Relaxed structures from a DFT study of one K atom on free-standing pristine monolayer InSe

They can include metastable forms and reference structures, such as a clean host or a free molecule. Learned potentials proposed many of the starting structures, and made any amorphous part.

A slab (In32KSe32, net moment 1 μB), relaxed in r2SCAN+rVV10:
65
Lattice="16.0297 0 0 -8.0149 13.8821 0 0 0 19" pbc="T T F"
Se 2.018 1.164 5.708
Se 14.012 1.163 5.708
Se 0 4.652 5.725
Se -3.985 11.554 5.731
Se 3.984 11.555 5.729
Se 8.015 11.553 5.709
Se 6.019 1.152 5.758
Se 10.007 1.153 5.759
Se 4.01 4.636 5.753
Se 8.012 4.625 5.773
Se 12.016 4.636 5.757
Se -2.003 8.099 5.758
Se 2.002 8.098 5.756
Se 6.005 8.09 5.754
Se 10.023 8.09 5.753
Se -0.001 11.565 5.757
In 0 2.322 6.94
In -6.002 12.722 6.944
In 6.003 12.72 6.944
In 4.01 2.318 7.003
In 8.012 2.312 7.042
In 12.018 2.315 7.002
In -2.004 5.785 7.021
In 2.002 5.787 7.022
In 6.01 5.786 7.039
In 10.014 5.786 7.039
In -4.008 9.251 7.025
In 0 9.254 7.032
In 4.003 9.252 7.024
In 8.013 9.252 7.001
In -1.999 12.721 7.029
In 1.999 12.721 7.029
In -0.002 2.354 9.726
In -5.98 12.709 9.73
In 5.977 12.707 9.73
In 4.063 2.347 9.798
In 8.013 2.317 9.836
In 11.963 2.349 9.796
In -2.009 5.792 9.815
In 2.003 5.79 9.816
In 6.005 5.785 9.833
In 10.016 5.785 9.832
In 8.014 9.187 9.796
In -4.004 9.251 9.819
In 0.002 9.256 9.823
In 4.003 9.251 9.818
In -1.999 12.726 9.822
In 1.997 12.725 9.822
Se 1.998 1.159 11.016
Se 14.026 1.159 11.014
Se 8.014 11.571 11.015
Se 6.007 1.154 11.113
Se 10.018 1.154 11.111
Se -0.003 4.614 11.086
Se 3.999 4.63 11.111
Se 8.011 4.631 11.11
Se 12.025 4.632 11.11
Se -2.005 8.099 11.102
Se 2.003 8.098 11.103
Se 6.006 8.102 11.111
Se 10.021 8.104 11.112
Se -4.024 11.578 11.089
Se -0.001 11.57 11.104
Se 4.021 11.577 11.09
K 16.024 0.002 13.293

A slab (In32KSe32, net moment 1 μB), relaxed in r2SCAN+rVV10:
65
Lattice="16.0297 0 0 -8.0149 13.8821 0 0 0 19" pbc="T T F"
Se 2.036 1.138 5.666
Se 13.991 1.138 5.667
Se 6.022 1.153 5.726
Se 10.005 1.153 5.726
Se 4.018 4.635 5.714
Se 8.013 4.629 5.744
Se 12.008 4.635 5.713
Se -0.002 4.666 5.666
Se -2.007 8.112 5.725
Se 2.005 8.111 5.724
Se 6.011 8.098 5.744
Se 10.016 8.098 5.744
Se -3.999 11.56 5.725
Se -0.001 11.569 5.73
Se 3.996 11.56 5.725
Se 8.014 11.555 5.714
In -0.001 2.314 6.827
In 4.012 2.316 6.967
In 8.013 2.314 7.011
In 12.014 2.316 6.966
In -2.011 5.79 6.964
In 2.007 5.79 6.966
In 6.011 5.786 7.014
In 10.015 5.786 7.013
In -4.009 9.255 7.01
In -0.001 9.258 7.002
In 4.006 9.255 7.01
In 8.013 9.255 7.015
In -6.01 12.72 6.966
In -2.002 12.724 7.003
In 1.999 12.724 7.003
In 6.008 12.719 6.966
In -0.001 2.313 9.602
In 4.045 2.338 9.761
In 8.014 2.316 9.805
In 11.982 2.339 9.761
In -2.046 5.806 9.759
In 2.042 5.806 9.76
In 6.02 5.791 9.81
In 10.006 5.791 9.809
In 8.014 9.241 9.811
In -4.01 9.254 9.804
In 0 9.257 9.794
In 4.007 9.254 9.804
In -6.015 12.68 9.76
In -2.003 12.723 9.794
In 2 12.723 9.794
In 6.011 12.678 9.76
Se 1.978 1.171 10.979
Se 14.049 1.171 10.978
Se -0.002 4.599 10.978
Se 6.001 1.157 11.077
Se 10.026 1.157 11.076
Se 4.001 4.625 11.079
Se 8.013 4.625 11.092
Se 12.025 4.625 11.079
Se -2.001 8.09 11.076
Se 1.999 8.09 11.077
Se 6.007 8.1 11.093
Se 10.02 8.1 11.092
Se -4.014 11.576 11.076
Se -0.001 11.568 11.079
Se 4.011 11.575 11.077
Se 8.013 11.574 11.079
K -0.003 2.315 13.334

A slab (In32KSe32, net moment 1 μB), relaxed in r2SCAN+rVV10:
65
Lattice="16.0297 0 0 -8.0149 13.8821 0 0 0 19" pbc="T T F"
Se 1.957 1.185 5.708
Se 5.993 1.185 5.709
Se 9.995 1.174 5.749
Se 13.984 1.173 5.748
Se -0.035 4.657 5.749
Se 3.975 4.673 5.724
Se 7.985 4.657 5.749
Se 9.98 8.111 5.75
Se -4.04 11.574 5.702
Se -0.009 11.575 5.724
Se 7.96 11.575 5.724
Se 11.99 4.644 5.763
Se -2.031 8.11 5.75
Se 1.974 8.117 5.752
Se 5.976 8.117 5.752
Se 3.975 11.586 5.755
In 3.975 2.343 6.942
In -6.051 12.738 6.94
In -2.029 12.738 6.939
In -0.039 2.336 6.996
In 7.989 2.337 6.998
In 11.99 2.332 7.033
In -2.037 5.803 7.033
In 1.972 5.806 7.022
In 5.978 5.806 7.022
In 9.988 5.803 7.032
In -4.04 9.271 6.996
In -0.029 9.272 7.019
In 3.975 9.274 7.027
In 7.978 9.272 7.019
In 1.973 12.743 7.021
In 5.978 12.743 7.021
In 3.975 2.37 9.728
In -6.077 12.723 9.726
In -2.001 12.724 9.725
In 11.989 2.332 9.828
In -0.089 2.366 9.791
In 8.038 2.365 9.792
In -2.039 5.799 9.827
In 1.969 5.806 9.816
In 5.981 5.807 9.816
In 9.989 5.798 9.826
In -4.039 9.209 9.791
In -0.028 9.265 9.813
In 3.976 9.273 9.819
In 7.978 9.264 9.813
In 1.978 12.744 9.815
In 5.973 12.744 9.815
Se 1.972 1.173 11.012
Se 5.977 1.172 11.013
Se -4.039 11.589 11.013
Se 9.984 1.171 11.107
Se 13.996 1.171 11.107
Se -0.029 4.647 11.106
Se 3.976 4.63 11.087
Se 7.979 4.647 11.106
Se 11.99 4.643 11.109
Se -2.033 8.117 11.103
Se 1.972 8.115 11.101
Se 5.979 8.115 11.101
Se 9.984 8.117 11.102
Se -0.046 11.592 11.084
Se 3.975 11.587 11.1
Se 7.997 11.592 11.084
K 3.973 0.016 13.298

A slab (In32KSe32, net moment 1 μB), relaxed in r2SCAN+rVV10:
65
Lattice="16.0297 0 0 -8.0149 13.8821 0 0 0 19" pbc="T T F"
Se -0.002 4.823 6.635
Se -3.837 11.468 6.638
Se 3.835 11.469 6.638
Se 6.014 1.141 6.822
Se 10.012 1.142 6.822
Se 3.998 4.638 6.817
Se 12.026 4.638 6.818
Se -1.999 8.1 6.826
Se 1.997 8.098 6.825
Se 5.998 8.104 6.818
Se 10.03 8.103 6.813
Se 0 11.559 6.829
Se 8.013 4.626 6.854
Se 14.055 1.137 7.049
Se 1.972 1.138 7.051
Se 8.015 11.605 7.052
In 4.057 2.345 8.119
In 8.011 2.299 8.108
In 11.97 2.343 8.117
In -0.002 2.684 8.061
In -2.002 5.798 8.088
In 1.998 5.799 8.092
In 5.999 5.794 8.104
In 10.026 5.796 8.103
In -3.994 9.248 8.09
In 3.987 9.249 8.09
In 8.014 9.199 8.119
In -0.001 9.252 8.108
In -5.69 12.54 8.066
In 5.688 12.539 8.064
In -1.991 12.71 8.097
In 1.991 12.712 8.096
K -0.002 0.001 9.505
In 4.064 2.346 10.888
In 8.014 2.301 10.902
In 11.965 2.345 10.887
In -0.005 2.686 10.947
In -2.004 5.801 10.9
In 1.999 5.797 10.903
In 5.992 5.79 10.897
In 10.029 5.79 10.896
In 8.016 9.192 10.889
In -3.992 9.254 10.902
In 0.001 9.256 10.889
In 3.994 9.253 10.902
In -1.995 12.717 10.907
In 1.992 12.719 10.907
In -5.693 12.542 10.953
In 5.689 12.541 10.951
Se 1.976 1.146 11.955
Se 14.049 1.144 11.959
Se 8.013 11.6 11.961
Se 8.011 4.631 12.148
Se 6.016 1.143 12.19
Se 10.011 1.144 12.191
Se 3.994 4.641 12.19
Se 12.032 4.641 12.184
Se -2 8.102 12.165
Se 1.999 8.101 12.163
Se 5.993 8.101 12.185
Se 10.036 8.101 12.184
Se -0.001 11.564 12.166
Se -0.004 4.836 12.359
Se -3.832 11.468 12.365
Se 3.827 11.467 12.363
